Relaxed surfaces of CdZn7P16 (C2)

Miller indices refer to the conventional cell with roughly a = 7.2 Å, b = 7.2 Å, c = 37.3 Å, beta = 90.1°. A slab's termination, or an adsorbate's site, needn't be the most stable one. Unless it was free, the lattice is the bulk crystal's, which may come from another functional.

A (001) slab (2 Cd, 32 P and 14 Zn atoms), relaxed in r2SCAN:
48
Lattice="5.0845 0 0 0.002 5.0845 0 0 0 49.7927" pbc="T T F"
P 1.061 1.457 7.167
Zn 4.49 3.056 7.594
P 2.457 2.443 8.513
P 0.101 5.072 8.558
P 1.643 4.114 9.755
Zn 3.347 0.721 9.901
Zn 0.709 3.364 11.778
P 4.099 1.662 11.921
P 5.005 0.086 13.117
P 2.463 2.528 13.153
P 1.556 0.952 14.347
Zn 3.252 4.336 14.491
Zn 0.796 1.88 16.37
P 4.18 3.575 16.514
P 5.045 0.125 17.745
P 2.603 2.668 17.709
P 3.469 1.031 18.939
Zn 1.769 4.421 19.085
Zn 4.391 1.787 20.967
P 1.012 3.499 21.113
P 2.64 2.62 22.339
P 0.074 5.054 22.305
P 3.627 4.106 23.541
Cd 1.843 0.807 23.967
Cd 4.279 3.242 25.826
P 0.979 1.459 26.251
P 2.466 2.445 27.453
P 0.032 5.013 27.488
P 1.587 4.074 28.68
Zn 3.298 0.694 28.826
Zn 0.664 3.317 30.708
P 4.054 1.616 30.854
P 4.959 0.039 32.048
P 2.417 2.482 32.084
P 1.51 0.906 33.278
Zn 3.206 4.29 33.423
Zn 0.75 1.834 35.301
P 4.134 3.529 35.445
P 2.558 2.623 36.64
P 4.999 0.079 36.676
P 3.423 0.986 37.871
Zn 1.723 4.377 38.015
Zn 4.365 1.738 39.892
P 0.972 3.443 40.037
P 0.014 4.985 41.234
P 2.642 2.629 41.279
Zn 2.028 0.596 42.199
P 3.629 4.024 42.626

A (102) slab (8 Cd, 128 P and 56 Zn atoms), relaxed in r2SCAN:
192
Lattice="7.1892 0 0 0 39.9909 0 0 0 26.5529" pbc="T T F"
P 3.762 5.046 7.041
P 3.695 24.705 7.096
P 7.123 4.997 7.319
P 7.103 24.718 7.295
P 3.817 0.671 7.356
P 7.163 34.647 7.536
P 3.217 10.918 7.641
P 0.003 14.88 7.597
P 3.197 30.688 7.592
P 3.687 14.86 7.734
P 3.658 34.623 7.659
P 5.344 35.752 7.741
Zn 1.896 6.112 7.829
P 5.376 15.985 7.82
Zn 1.86 25.871 7.79
P 4.027 20.925 7.856
P 1.704 18.294 8.14
P 1.663 38.034 8.051
Cd 6.093 1.242 8.189
Zn 1.038 31.098 8.226
Cd 2.969 2.889 8.329
P 5.333 5.773 8.312
Zn 1.065 11.34 8.289
P 5.315 25.511 8.275
Zn 6.23 21.171 8.442
Zn 5.43 8.043 8.539
Zn 2.879 22.898 8.45
Zn 5.416 27.78 8.463
Zn 4.291 32.52 8.539
P 0.389 3.248 8.551
Zn 4.31 12.746 8.599
P 0.465 23.006 8.562
P 6.717 32.806 8.619
Zn 1.804 35.761 8.639
P 6.739 13.042 8.684
Zn 1.831 16.006 8.694
P 3.409 39.115 8.81
P 3.577 29.106 9.004
P 7.165 38.995 9.043
P 0.131 9.269 9.115
P 3.587 9.349 9.074
P 3.429 19.261 9.089
P 1.861 27.744 9.147
P 0.109 29.027 9.05
P 1.878 7.978 9.207
P 0.013 19.16 9.222
Zn 5.246 37.649 9.165
Zn 5.283 17.817 9.317
Zn 5.354 24.924 10.595
P 0.013 3.679 10.651
Zn 5.356 5.152 10.655
P 0.004 23.437 10.66
P 3.501 23.444 10.734
P 0.076 33.275 10.732
P 3.513 3.667 10.804
P 0.093 13.517 10.797
P 3.616 13.469 10.819
P 1.841 14.813 10.816
P 3.601 33.239 10.759
P 1.821 34.574 10.76
P 6.754 9.743 11.23
P 6.744 29.511 11.163
Zn 4.35 29.656 11.216
P 0.301 39.4 11.151
Zn 4.359 9.889 11.283
P 0.432 19.605 11.314
Zn 1.86 26.706 11.298
Cd 2.83 39.76 11.263
Zn 1.87 6.939 11.36
Zn 2.822 19.75 11.358
P 5.295 36.663 11.429
P 1.753 4.621 11.648
P 5.317 16.88 11.555
P 1.758 24.391 11.619
Zn 5.429 34.332 11.816
Cd 6.449 1.574 11.909
Zn 5.439 14.55 11.895
Zn 6.436 21.548 11.9
Zn 0.759 11.605 12.03
P 4.035 21.681 11.959
Zn 0.753 31.369 11.966
P 3.15 31.513 12.004
P 3.918 1.918 12.055
P 3.154 11.745 12.067
P 7.071 37.577 12.296
P 0.027 7.985 12.424
P 5.447 26.404 12.434
P 3.703 27.706 12.407
P 0.02 27.757 12.36
P 3.531 37.578 12.429
P 5.453 6.629 12.5
P 3.711 7.937 12.471
P 3.551 17.814 12.528
P 7.075 17.789 12.465
Zn 1.728 16.287 12.64
Zn 1.706 36.06 12.582
Zn 1.728 23.704 13.913
Zn 1.706 3.931 13.971
P 3.551 22.177 14.025
P 3.531 2.413 14.124
P 3.703 12.285 14.146
P 5.447 13.587 14.119
P 7.075 22.202 14.088
P 0.027 32.006 14.129
P 3.711 32.054 14.082
P 5.453 33.362 14.053
P 0.02 12.234 14.193
P 7.071 2.414 14.257
P 3.15 8.478 14.549
P 3.154 28.246 14.486
Zn 0.759 28.386 14.523
P 3.918 38.073 14.498
Zn 0.753 8.622 14.586
P 4.035 18.31 14.594
Cd 6.449 38.417 14.643
Zn 5.429 5.659 14.737
Zn 6.436 18.443 14.653
Zn 5.439 25.441 14.658
P 1.758 15.6 14.934
P 1.753 35.37 14.905
P 5.317 23.111 14.998
P 5.295 3.328 15.124
Zn 2.822 20.241 15.195
P 0.432 20.386 15.239
Zn 1.87 33.052 15.193
Cd 2.83 0.231 15.29
Zn 4.35 10.335 15.337
Zn 1.86 13.285 15.255
Zn 4.359 30.102 15.269
P 6.754 30.248 15.323
P 0.301 0.591 15.402
P 6.744 10.479 15.39
P 1.841 25.178 15.737
P 3.616 26.522 15.734
P 3.513 36.324 15.749
P 1.821 5.417 15.793
P 0.076 6.716 15.82
P 3.601 6.751 15.794
P 3.501 16.547 15.818
P 0.093 26.474 15.756
P 0.004 16.554 15.893
Zn 5.356 34.839 15.898
P 0.013 36.312 15.902
Zn 5.354 15.067 15.958
Zn 5.283 22.174 17.235
P 0.013 20.831 17.331
P 1.878 32.013 17.346
Zn 5.246 2.342 17.388
P 1.861 12.247 17.406
P 0.131 30.722 17.437
P 7.165 0.996 17.51
P 3.577 10.885 17.549
P 0.109 10.964 17.503
P 3.429 20.73 17.464
P 3.587 30.642 17.479
P 3.409 0.876 17.743
Zn 1.804 4.23 17.914
P 6.717 7.184 17.934
Zn 1.831 23.985 17.858
P 6.739 26.949 17.869
Zn 4.291 7.471 18.013
P 0.465 16.985 17.991
Zn 4.31 27.245 17.954
Zn 5.43 31.948 18.014
P 0.389 36.743 18.002
Zn 5.416 12.211 18.089
Zn 2.879 17.093 18.103
Zn 6.23 18.82 18.111
P 5.333 34.218 18.241
Cd 2.969 37.102 18.224
Zn 1.038 8.893 18.327
P 5.315 14.479 18.278
Zn 1.065 28.651 18.263
P 1.704 21.697 18.413
Cd 6.093 38.748 18.364
P 1.663 1.956 18.502
P 4.027 19.066 18.697
P 5.376 24.006 18.733
Zn 1.896 33.878 18.724
P 5.344 4.239 18.811
Zn 1.86 14.12 18.763
P 3.687 25.131 18.819
P 3.658 5.368 18.894
P 3.217 29.073 18.912
P 7.163 5.344 19.017
P 3.197 9.303 18.961
P 0.003 25.111 18.956
P 7.123 34.994 19.234
P 3.817 39.32 19.197
P 7.103 15.273 19.258
P 3.695 15.285 19.457
P 3.762 34.945 19.512

A (10-2) slab (8 Cd, 128 P and 56 Zn atoms), relaxed in r2SCAN:
192
Lattice="7.1892 0 0 0 39.9455 0 0 0 26.7153" pbc="T T F"
P 3.397 11.909 7.147
P 3.443 31.635 7.208
P 3.796 5.948 7.304
P 0.016 11.839 7.417
P 0.047 31.583 7.456
P 0.013 1.404 7.604
P 0.019 21.64 7.644
P 3.565 1.452 7.657
P 3.98 25.621 7.689
P 3.183 15.636 7.756
P 3.524 21.678 7.766
P 1.872 0.373 7.928
Zn 5.238 10.742 7.872
P 1.843 20.546 7.863
Zn 5.276 30.471 7.948
P 3.17 35.383 7.858
Cd 6.023 5.174 8.074
P 5.503 18.216 8.17
P 5.495 37.96 8.222
Zn 6.136 25.202 8.333
Cd 2.909 3.854 8.447
P 1.829 11.053 8.351
P 1.854 30.798 8.403
Zn 1.737 8.773 8.497
Zn 1.011 15.366 8.454
Zn 0.989 35.122 8.528
Zn 4.303 13.681 8.55
Zn 2.89 23.788 8.645
Zn 1.768 28.523 8.584
Zn 4.309 33.427 8.599
Zn 5.364 0.323 8.749
P 0.356 3.272 8.668
P 6.723 13.58 8.657
Zn 5.367 20.515 8.728
P 0.461 23.488 8.724
P 6.728 33.313 8.709
P 3.57 7.408 8.891
P 7.034 7.515 8.995
P 5.266 8.783 9.113
P 3.791 17.218 9.111
P 3.604 27.193 9.117
P 7.067 27.284 9.158
P 3.778 36.988 9.178
P 0.012 17.369 9.258
Zn 1.936 18.699 9.349
P 5.308 28.564 9.268
P 0.01 37.134 9.321
Zn 1.927 38.479 9.406
Zn 1.837 11.635 10.686
P 0.001 13.116 10.744
Zn 1.846 31.385 10.733
P 7.104 2.813 10.786
P 3.695 13.098 10.816
P 5.355 21.714 10.85
P 7.102 23.012 10.835
P 0.009 32.868 10.8
P 5.347 1.535 10.877
P 3.571 2.882 10.853
P 3.58 23.057 10.86
P 3.7 32.859 10.874
P 0.309 7.039 11.108
Cd 2.837 6.67 11.27
Zn 5.3 9.823 11.308
P 6.774 16.92 11.348
Zn 2.835 26.643 11.327
P 0.438 26.79 11.27
Zn 4.381 16.764 11.39
Zn 5.327 29.598 11.427
P 6.77 36.688 11.412
Zn 4.379 36.538 11.455
P 1.89 19.646 11.585
P 1.882 39.417 11.642
P 5.436 12.14 11.684
P 5.442 31.913 11.755
Zn 1.742 1.812 11.94
Zn 1.756 21.975 11.932
Cd 6.441 4.948 12.048
P 3.172 14.858 12.047
Zn 0.772 14.994 11.985
Zn 0.772 34.759 12.035
P 4.039 24.782 12.105
Zn 6.434 24.926 12.069
P 3.171 34.624 12.099
P 3.916 4.576 12.156
P 7.147 8.77 12.351
P 3.475 8.857 12.481
P 1.715 10.132 12.496
P 0.131 18.739 12.492
P 7.17 28.539 12.48
P 3.485 28.589 12.53
P 3.655 18.709 12.553
P 1.743 29.892 12.558
P 0.123 38.511 12.55
P 3.653 38.488 12.608
Zn 5.474 0.079 12.722
Zn 5.476 20.237 12.669
Zn 5.474 12.813 13.993
Zn 5.476 32.601 14.046
P 3.653 14.349 14.107
P 1.715 2.76 14.22
P 3.475 4.035 14.234
P 0.123 14.327 14.165
P 1.743 22.946 14.158
P 3.485 24.249 14.185
P 7.17 24.299 14.235
P 0.131 34.099 14.223
P 3.655 34.129 14.162
P 7.147 4.122 14.364
P 3.916 8.316 14.56
P 3.171 18.214 14.617
Zn 6.434 27.912 14.647
P 4.039 28.055 14.61
Cd 6.441 7.944 14.668
Zn 0.772 18.079 14.68
Zn 0.772 37.844 14.731
P 3.172 37.979 14.668
Zn 1.742 11.08 14.775
Zn 1.756 30.862 14.783
P 5.436 0.752 15.031
P 5.442 20.924 14.96
P 1.882 13.421 15.073
P 1.89 33.191 15.13
P 6.77 16.15 15.304
Zn 4.379 16.3 15.26
Zn 5.327 23.24 15.288
Zn 4.381 36.073 15.326
Zn 5.3 3.069 15.408
Cd 2.837 6.222 15.445
P 0.438 26.047 15.446
Zn 2.835 26.194 15.388
P 6.774 35.918 15.367
P 0.309 5.853 15.608
P 5.347 11.357 15.839
P 3.7 19.979 15.841
P 3.571 10.01 15.862
P 7.104 10.079 15.93
P 0.009 19.969 15.915
P 3.58 29.781 15.856
P 7.102 29.826 15.88
P 5.355 31.124 15.866
P 3.695 39.74 15.899
Zn 1.837 1.257 16.029
Zn 1.846 21.453 15.983
P 0.001 39.722 15.971
Zn 1.927 14.359 17.309
P 0.01 15.704 17.394
P 5.308 24.274 17.447
Zn 1.936 34.139 17.367
P 3.778 15.849 17.537
P 0.012 35.469 17.457
P 5.266 4.109 17.602
P 3.604 25.645 17.599
P 7.067 25.554 17.557
P 3.791 35.62 17.605
P 7.034 5.377 17.72
P 3.57 5.484 17.825
P 0.356 9.62 18.047
Zn 5.364 12.569 17.966
P 6.728 19.524 18.007
P 0.461 29.349 17.992
Zn 5.367 32.322 17.988
Zn 4.309 19.411 18.116
Zn 1.768 24.314 18.131
Zn 2.89 29.05 18.071
P 6.723 39.257 18.059
Zn 1.737 4.119 18.218
Zn 0.989 17.715 18.187
Zn 4.303 39.156 18.165
Cd 2.909 9.038 18.268
P 1.854 22.04 18.313
Zn 1.011 37.471 18.261
P 1.829 1.839 18.364
Zn 6.136 27.635 18.382
P 5.495 14.877 18.493
P 5.503 34.621 18.545
Cd 6.023 7.718 18.642
Zn 5.238 2.15 18.843
P 1.872 12.519 18.787
Zn 5.276 22.366 18.768
P 3.17 17.455 18.857
P 3.524 31.159 18.949
P 1.843 32.292 18.852
P 3.98 27.217 19.026
P 3.183 37.202 18.959
P 3.565 11.44 19.058
P 0.013 11.488 19.111
P 0.019 31.197 19.071
P 0.016 1.053 19.298
P 0.047 21.254 19.26
P 3.796 6.944 19.412
P 3.443 21.203 19.508
P 3.397 0.983 19.569

A (10-2) slab (8 Cd, 128 P and 56 Zn atoms), relaxed in r2SCAN:
192
Lattice="7.1892 0 0 0 39.9455 0 0 0 26.7153" pbc="T T F"
P 3.458 11.857 7.141
P 3.498 31.587 7.211
P 3.801 5.942 7.309
P 0.064 11.834 7.356
P 0.086 31.58 7.401
P 0.004 1.417 7.604
P 0.005 21.646 7.648
P 3.555 1.454 7.663
P 3.98 25.609 7.704
Zn 5.299 10.684 7.817
P 3.51 21.672 7.781
P 1.859 0.382 7.941
P 3.157 15.62 7.875
P 1.824 20.544 7.874
Zn 5.334 30.419 7.9
P 3.152 35.37 7.983
Cd 6.026 5.169 8.08
P 5.485 18.23 8.193
P 5.483 37.981 8.24
P 1.855 11.036 8.33
Zn 6.137 25.195 8.343
P 1.872 30.784 8.383
Cd 2.905 3.854 8.453
Zn 1.746 8.764 8.489
Zn 4.301 13.655 8.506
Zn 0.963 15.368 8.492
P 6.715 13.545 8.623
Zn 1.769 28.516 8.574
Zn 4.308 33.401 8.557
Zn 0.947 35.128 8.562
P 0.355 3.274 8.681
Zn 5.362 20.522 8.743
P 0.455 23.484 8.736
Zn 2.881 23.781 8.654
P 6.722 33.288 8.673
Zn 5.362 0.338 8.758
P 3.585 7.404 8.892
P 7.058 7.488 9.002
P 5.299 8.763 9.105
P 3.763 17.258 9.144
P 3.608 27.192 9.118
P 7.08 27.263 9.163
P 3.756 37.035 9.208
P 7.181 17.377 9.277
P 5.329 28.548 9.258
P 7.183 37.147 9.334
Zn 1.915 18.714 9.372
Zn 1.91 38.5 9.425
Zn 1.833 11.623 10.655
P 7.182 13.102 10.716
Zn 1.835 31.372 10.704
P 7.108 2.81 10.797
P 3.69 13.093 10.788
P 7.101 23.008 10.848
P 3.689 32.854 10.845
P 7.186 32.86 10.771
P 5.348 1.535 10.889
P 3.575 2.883 10.861
P 5.353 21.712 10.867
P 3.58 23.057 10.871
P 0.329 7.029 11.117
Cd 2.856 6.668 11.273
Zn 5.312 9.815 11.287
Zn 2.843 26.64 11.33
P 0.449 26.781 11.276
Zn 4.371 16.777 11.411
P 6.762 16.927 11.368
Zn 5.333 29.59 11.409
P 6.76 36.699 11.426
Zn 4.371 36.553 11.474
P 1.878 19.649 11.611
P 5.43 12.131 11.663
P 5.432 31.906 11.729
P 1.874 39.422 11.665
Zn 1.755 21.978 11.949
Zn 1.747 1.817 11.956
P 3.158 14.85 12.018
Zn 0.757 14.985 11.958
Zn 0.757 34.754 12.007
Cd 6.453 4.945 12.059
P 4.044 24.782 12.114
Zn 6.44 24.923 12.078
P 3.157 34.62 12.067
P 3.927 4.574 12.165
P 7.158 8.771 12.341
P 3.488 8.86 12.472
P 1.728 10.133 12.481
P 0.12 18.741 12.52
P 7.174 28.539 12.471
P 3.491 28.59 12.521
P 1.747 29.892 12.544
P 3.642 18.713 12.584
P 0.115 38.516 12.574
P 3.643 38.495 12.636
Zn 5.465 0.086 12.742
Zn 5.465 20.24 12.693
Zn 5.465 12.806 13.973
Zn 5.465 32.597 14.022
P 0.115 14.321 14.141
P 3.643 14.343 14.079
P 3.642 34.125 14.132
P 1.728 2.759 14.234
P 3.488 4.032 14.243
P 1.747 22.945 14.172
P 3.491 24.247 14.195
P 7.174 24.299 14.244
P 0.12 34.097 14.195
P 7.158 4.121 14.374
P 3.927 8.318 14.55
P 3.157 18.218 14.649
Zn 6.44 27.915 14.637
P 4.044 28.055 14.601
Cd 6.453 7.948 14.656
Zn 0.757 18.084 14.709
P 3.158 37.987 14.697
Zn 1.747 11.075 14.759
Zn 1.755 30.859 14.767
Zn 0.757 37.853 14.757
P 5.432 20.931 14.986
P 5.43 0.761 15.052
P 1.874 13.415 15.05
P 1.878 33.188 15.104
Zn 4.371 16.284 15.241
P 6.76 16.138 15.289
Zn 5.333 23.248 15.307
P 6.762 35.911 15.347
Zn 4.371 36.06 15.304
Zn 5.312 3.077 15.429
Cd 2.856 6.224 15.442
P 0.449 26.056 15.439
Zn 2.843 26.197 15.386
P 0.329 5.863 15.598
P 5.348 11.357 15.826
P 3.58 29.781 15.844
P 5.353 31.126 15.849
P 3.575 10.009 15.854
P 7.108 10.082 15.918
P 3.689 19.984 15.87
P 7.186 19.978 15.945
P 7.101 29.83 15.867
P 3.69 39.745 15.927
Zn 1.835 21.465 16.011
P 7.182 39.735 16
Zn 1.833 1.269 16.061
Zn 1.91 14.338 17.291
Zn 1.915 34.124 17.344
P 7.183 15.691 17.381
P 7.181 35.46 17.438
P 3.756 15.803 17.508
P 5.329 24.289 17.457
P 5.299 4.129 17.611
P 3.608 25.645 17.598
P 7.08 25.575 17.552
P 3.763 35.579 17.571
P 7.058 5.404 17.714
P 3.585 5.488 17.823
P 0.355 9.618 18.034
Zn 5.362 12.554 17.958
P 6.722 19.549 18.042
P 0.455 29.353 17.979
Zn 5.362 32.315 17.973
Zn 1.769 24.321 18.141
Zn 2.881 29.056 18.061
P 6.715 39.292 18.093
Zn 1.746 4.128 18.227
Zn 0.947 17.709 18.153
Zn 4.308 19.437 18.159
Zn 0.963 37.469 18.223
Zn 4.301 39.182 18.209
Cd 2.905 9.038 18.262
P 1.872 22.054 18.332
P 1.855 1.856 18.386
Zn 6.137 27.643 18.372
P 5.483 14.857 18.475
P 5.485 34.607 18.523
Cd 6.026 7.723 18.635
P 3.152 17.468 18.732
P 1.859 12.51 18.775
Zn 5.334 22.419 18.816
P 1.824 32.293 18.841
P 3.157 37.218 18.841
Zn 5.299 2.208 18.898
P 3.51 31.166 18.934
P 3.98 27.229 19.011
P 3.555 11.438 19.053
P 0.004 11.475 19.111
P 0.005 31.191 19.067
P 0.086 21.257 19.314
P 0.064 1.058 19.359
P 3.801 6.951 19.406
P 3.498 21.251 19.504
P 3.458 1.035 19.575

A (001) slab (4 Cd, 64 P and 28 Zn atoms), relaxed in r2SCAN with the first 50 atoms held:
96
Lattice="5.0845 0 0 0.002 5.0845 0 0 0 87.1028" pbc="T T F"
Zn 1.869 0.805 23.968
Zn 4.325 3.261 25.845
P 0.941 1.566 25.99
P 2.518 2.472 27.183
P 0.075 5.015 27.22
P 1.652 4.108 28.414
Zn 3.351 0.718 28.559
Zn 0.723 3.347 30.436
P 4.112 1.647 30.581
P 5.018 0.069 31.774
P 2.476 2.513 31.811
P 1.57 0.936 33.005
Zn 3.266 4.32 33.149
Zn 0.809 1.864 35.027
P 4.193 3.559 35.172
P 5.059 0.11 36.401
P 2.616 2.653 36.366
P 3.482 1.016 37.595
Zn 1.782 4.407 37.741
Zn 4.405 1.771 39.623
P 1.025 3.484 39.768
P 2.654 2.605 40.995
P 0.088 5.04 40.961
P 3.64 4.093 42.196
Cd 1.856 0.794 42.623
Cd 4.292 3.229 44.48
P 0.992 1.446 44.907
P 2.48 2.431 46.108
P 0.047 4.999 46.142
P 1.602 4.061 47.335
Zn 3.314 0.68 47.48
Zn 0.679 3.304 49.361
P 4.069 1.603 49.508
P 4.975 0.025 50.701
P 2.433 2.469 50.737
P 1.526 0.893 51.931
Zn 3.222 4.276 52.076
Zn 0.765 1.821 53.953
P 4.15 3.515 54.098
P 5.015 0.066 55.329
P 2.572 2.609 55.291
P 3.438 0.973 56.522
Zn 1.74 4.363 56.667
Zn 4.367 1.734 58.544
P 0.978 3.434 58.689
P 2.613 2.567 59.92
P 0.072 5.011 59.883
P 3.52 4.145 61.113
Zn 1.824 0.761 61.258
Zn 4.281 3.216 63.135
P 1.218 1.342 7.43
Cd 4.491 3.076 7.577
P 0.127 0.039 8.838
P 2.451 2.434 8.829
P 1.632 4.113 10.041
Zn 3.355 0.72 10.191
Zn 0.713 3.359 12.069
P 4.108 1.652 12.215
P 5.012 0.077 13.413
P 2.469 2.519 13.442
P 1.564 0.944 14.64
Zn 3.258 4.326 14.784
Zn 0.803 1.871 16.663
P 4.188 3.565 16.807
P 5.054 0.116 18.038
P 2.612 2.658 18
P 3.478 1.023 19.232
Zn 1.779 4.412 19.376
Zn 4.409 1.781 21.253
P 1.02 3.481 21.398
P 2.655 2.614 22.63
P 0.115 5.058 22.592
P 3.565 4.19 23.823
P 0.895 1.521 63.279
P 2.471 2.43 64.473
P 0.028 4.971 64.511
P 1.605 4.065 65.705
Zn 3.303 0.676 65.849
Zn 0.674 3.307 67.727
P 4.062 1.607 67.871
P 4.969 0.031 69.065
P 2.427 2.474 69.102
P 1.52 0.898 70.296
Zn 3.215 4.282 70.44
Zn 0.759 1.828 72.318
P 4.141 3.521 72.463
P 5.008 0.072 73.69
P 2.566 2.617 73.66
P 3.433 0.977 74.887
Zn 1.727 4.373 75.034
Zn 4.365 1.73 76.912
P 0.973 3.454 77.061
P 2.652 2.635 78.274
P 5.048 4.957 78.265
Cd 2.009 0.595 79.526
P 3.744 3.867 79.673
